Relaxed structures: Cmc21 BaZnF4(010) on Pmc21 ScAlN2(010) [wurtzite (10-10)]

2 cells of BaZnF4(010) on 3 of ScAlN2(010), with [001] along [10-1]; the film is strained by +4.1% and −2.7% in the plane and −0.3% along its normal. The learned potential PET-MAD placed the film on the substrate, for up to three pairs of terminations. DFT then relaxed up to 6 Å on each side of the interface, with the rest of the substrate held and the rest of the film rigid, and the same atoms of each slab alone.

The interface (24 Al, 12 Ba, 48 F, 48 N, 24 Sc and 12 Zn atoms), relaxed in r2SCAN+rVV10:
168
Lattice="3.3217 4.9339 0 -6.6435 4.9339 0 0 0 57.6" pbc="T T F"
Sc -3.328 4.903 7.238
Sc -0.006 4.903 7.238
Sc -3.328 9.837 7.238
N -3.328 2.862 7.263
N -0.006 2.862 7.263
N -3.328 7.796 7.263
Al -1.668 2.433 8.1
Al -4.989 7.366 8.1
Al -1.668 7.366 8.1
N -4.989 5.445 8.245
N -1.667 5.445 8.245
N 1.654 5.445 8.245
N -1.666 2.97 9.914
N 1.655 2.97 9.914
N -1.666 7.904 9.914
Al -4.988 4.844 10.034
Al -1.666 4.844 10.034
Al 1.656 4.844 10.034
N -0.005 0.309 10.939
N -3.326 5.243 10.939
N -0.005 5.243 10.939
Sc -3.325 2.473 10.986
Sc -0.004 2.473 10.986
Sc -3.325 7.407 10.986
Sc 0 0.003 13.056
N -3.322 2.775 13.103
N 0 2.775 13.103
Sc -3.322 4.937 13.056
Sc 0 4.937 13.056
N -3.322 7.709 13.103
Al -1.661 2.375 14.031
Al -4.983 7.309 14.031
Al -1.661 7.309 14.031
N -4.983 5.431 14.15
N -1.661 5.431 14.15
N 1.661 5.431 14.15
N -1.661 2.964 15.802
N 1.661 2.964 15.802
N -1.661 7.897 15.802
Al -4.983 4.842 15.921
Al -1.661 4.842 15.921
Al 1.661 4.842 15.921
N 0 0.308 16.848
N -3.322 5.242 16.848
N 0 5.242 16.848
Sc -3.322 2.47 16.896
Sc 0 2.47 16.896
Sc -3.322 7.404 16.896
Sc 0 0.003 18.971
N -3.322 2.775 19.019
N 0 2.775 19.019
Sc -3.322 4.937 18.971
Sc 0 4.937 18.971
N -3.322 7.709 19.019
Al -1.661 2.375 19.946
Al -4.983 7.309 19.946
Al -1.661 7.309 19.946
N -4.983 5.431 20.065
N -1.661 5.431 20.065
N 1.661 5.431 20.065
N -1.661 2.964 21.717
N 1.661 2.964 21.717
N -1.661 7.897 21.717
Al -4.983 4.842 21.836
Al -1.661 4.842 21.836
Al 1.661 4.842 21.836
N 0 0.308 22.763
Sc -3.322 2.47 22.811
Sc 0 2.47 22.811
N -3.322 5.242 22.763
N 0 5.242 22.763
Sc -3.322 7.404 22.811
N -3.288 2.795 24.929
N 0.027 2.773 24.921
Sc -6.643 4.933 24.884
Sc 0.043 4.925 24.864
Sc -3.317 4.953 24.891
N -3.328 7.705 24.938
Al -1.621 2.364 25.837
Al -1.64 7.307 25.811
N -1.612 5.44 25.89
Al -4.991 7.322 25.896
N -5.004 5.441 25.972
N 1.681 5.412 26.007
N -1.523 3.002 27.579
N -1.709 7.853 27.597
N 1.659 2.957 27.735
Al -5.069 4.807 27.733
Al -1.523 4.902 27.676
Al 1.643 4.897 27.832
N -3.28 5.091 28.433
Sc -3.251 2.772 28.619
Sc -3.296 7.091 28.6
N -0.011 5.476 28.685
N 0.012 0.352 28.754
Sc -0.026 2.445 28.805
F -1.697 2.242 30.407
F -4.336 3.469 30.514
F 0.56 3.404 30.783
F -3.244 6.632 30.827
Ba -3.664 9.165 31.206
Ba -0.644 5.892 31.277
Zn -3.885 4.999 31.865
Zn -0.655 2.559 32.077
F -5.657 6.136 32.292
F -2.171 3.986 32.352
F 1.619 5.947 32.79
F -1.563 8.518 32.919
F -3.266 6.055 33.541
F 0.085 3.532 33.602
F -0.596 6.229 34.366
F -3.915 8.776 34.372
Zn 1.128 5.094 34.543
Zn -2.207 7.564 34.493
Ba -2.11 4.093 35.313
Ba -5.398 6.519 35.289
F -1.35 1.515 35.657
F -4.672 3.982 35.657
F 0.449 4.106 36.092
F -2.872 6.573 36.092
F -2.869 2.872 37.518
F -6.191 5.339 37.518
F -1.351 5.217 37.955
F -4.673 7.683 37.955
Ba 1.228 5.302 38.3
Ba -2.094 7.769 38.3
Zn -2.2 3.864 39.115
Zn -5.522 6.33 39.115
F -0.596 2.562 39.305
F -3.918 5.029 39.305
F 0.048 7.207 39.971
F -3.274 9.674 39.971
F -1.611 4.739 40.784
F -4.933 7.206 40.784
F 1.065 5.032 41.451
F -2.257 7.499 41.451
Zn -0.54 6.332 41.641
Zn -3.862 8.799 41.641
Ba -0.433 2.834 42.454
Ba -3.755 5.301 42.454
F -3.011 2.748 42.802
F -6.333 5.215 42.802
F -1.212 5.34 43.237
F -4.533 7.807 43.237
F -1.208 1.639 44.663
F -4.53 4.106 44.663
F 0.31 3.983 45.099
F -3.012 6.45 45.099
Ba -0.433 6.535 45.445
Ba -3.755 9.002 45.445
Zn -0.538 2.629 46.247
Zn -3.86 5.096 46.247
F -2.253 3.793 46.477
F -5.574 6.26 46.477
F 1.737 6.011 47.156
F -1.585 8.477 47.156
F 0.136 3.605 47.821
F -3.186 6.072 47.821
F -0.542 6.331 48.629
F -3.864 8.798 48.629
Zn 1.187 5.18 48.911
Zn -2.135 7.647 48.911
Ba -2.038 4.143 49.398
Ba -5.359 6.61 49.398
F -1.243 1.68 49.885
F -4.565 4.147 49.885
F 0.445 4.072 50.334
F -2.877 6.539 50.334

The strained slab of Cmc21 BaZnF4(010) alone (12 Ba, 48 F and 12 Zn atoms), relaxed in r2SCAN+rVV10:
72
Lattice="3.3217 4.9339 0 -6.6435 4.9339 0 0 0 33.6" pbc="T T F"
F -1.189 1.624 6.843
F -4.514 4.091 6.843
F 0.449 4.172 7.283
F -2.871 6.638 7.282
Ba -0.347 6.632 7.787
Ba -3.67 9.097 7.787
Zn -0.443 2.738 8.256
Zn -3.764 5.204 8.255
F -2.167 3.891 8.543
F -5.489 6.361 8.545
F -1.485 1.171 9.365
F -4.808 3.639 9.364
F 0.115 3.578 10.006
F -3.206 6.043 10.006
F -0.555 6.29 10.695
F -3.879 8.757 10.696
Zn 1.156 5.125 10.938
Zn -2.165 7.591 10.938
Ba -2.067 4.088 11.691
Ba -5.389 6.553 11.688
F -1.315 1.544 12.081
F -4.637 4.011 12.081
F 0.484 4.136 12.515
F -2.837 6.603 12.515
F -2.834 2.901 13.941
F -6.156 5.368 13.941
F -1.316 5.246 14.378
F -4.638 7.713 14.378
Ba 1.263 5.331 14.723
Ba -2.059 7.798 14.723
Zn -2.165 3.893 15.538
Zn -5.487 6.36 15.538
F -0.562 2.591 15.729
F -3.883 5.058 15.729
F 0.083 7.236 16.395
F -3.239 9.703 16.395
F -1.576 4.768 17.207
F -4.898 7.235 17.207
F 1.1 5.061 17.874
F -2.222 7.528 17.874
Zn -0.505 6.361 18.064
Zn -3.827 8.828 18.064
Ba -0.398 2.864 18.877
Ba -3.72 5.331 18.877
F -2.976 2.778 19.225
F -6.298 5.245 19.225
F -1.177 5.369 19.66
F -4.498 7.836 19.66
F -1.174 1.668 21.086
F -4.495 4.135 21.086
F 0.344 4.012 21.522
F -2.977 6.479 21.522
Ba -0.398 6.565 21.868
Ba -3.72 9.032 21.868
Zn -0.504 2.659 22.671
Zn -3.825 5.126 22.671
F -2.218 3.823 22.9
F -5.54 6.29 22.9
F 1.772 6.04 23.579
F -1.55 8.507 23.579
F 0.171 3.634 24.244
F -3.151 6.101 24.244
F -0.507 6.36 25.052
F -3.829 8.827 25.052
Zn 1.221 5.21 25.334
Zn -2.1 7.676 25.334
Ba -2.003 4.172 25.821
Ba -5.324 6.639 25.821
F -1.208 1.71 26.308
F -4.53 4.177 26.308
F 0.48 4.102 26.757
F -2.842 6.569 26.757
